Computed properties of Ag2ScAlSTe3 (P1)

Ag2ScAlSTe3 was built from Ag2Ga2STe3 (C2; itself a constructed crystal) by replacing 50% of the Ga by Al in an ordered pattern, then replacing Ga by Sc.

The geometry is from HSE06 (VASP, 450 eV cutoff). Values from r2SCAN (VASP) and the machine-learned potential MACE-MPA-0 follow a separate relaxation.

Computing times, on virtual CPUs of a shared Intel Xeon server
Method | k-points | One run
HSE06 (VASP) | 3×3×3 | 8.4 min on 12 CPUs
r2SCAN (VASP) | 5×5×5 | 5.3 min on 2 CPUs
revTPSS (VASP) | 5×5×5 | 8.1 min on 2 CPUs
HLE17 (VASP) | 5×5×5 | 7.5 min on 2 CPUs
MACE-MPA-0 | n/a | under 1 s on 1 CPU
One run is the wall time to compute the 8-atom cell from scratch, at fixed geometry with those k-points, plus any analysis of its bands, orbitals and charges, which differs between methods. Semilocal runs correct the energies, forces and stresses of HSE06 (VASP) for a coarse k-mesh, and a single run's time leaves them out.

Spin-orbit coupling is left out of the properties listed below, though the crystal holds Te. The formation energy's elemental references include the S8 molecule. The HSE06 k-mesh is coarse, which can put its gap about 0.05 eV off.

The crystal is triclinic (P1). Its primitive cell in POSCAR format:
Ag2ScAlSTe3
1.0
6.8758 -3.1607 0.0304
6.8244 3.0546 0.0628
-2.8492 0.0509 5.5671
S Al Sc Ag Te
1 1 1 2 3
Direct
0.7534 0.2664 0.493
0.6583 0.5807 0.385
0.4326 0.3419 0.6099
0.1251 0.1044 0.8517
0.8779 0.8874 0.1543
0.2914 0.7047 0.0169
0.0088 0.4794 0.2592
0.5254 0.9623 0.73

At 0 K, MACE-MPA-0 finds no imaginary vibration in a supercell of 64 atoms.

Property | Method and value
Band gap (eV) | HSE06 gives 2.15, r2SCAN gives 1.52
Formation energy (eV/atom) | HSE06 gives −0.756, r2SCAN gives −0.725, MACE-MPA-0 gives −0.619
Volume per atom (Å³) | HSE06 gives 29.73, r2SCAN gives 29.54, MACE-MPA-0 gives 30.53
Bulk modulus (GPa) | MACE-MPA-0 gives 35
Harmonic-mean electron mass (m_e) | HSE06 gives 0.706, r2SCAN gives 0.774
Harmonic-mean hole mass (m_e) | HSE06 gives 0.70, r2SCAN gives 0.72

In HSE06 the gap is indirect.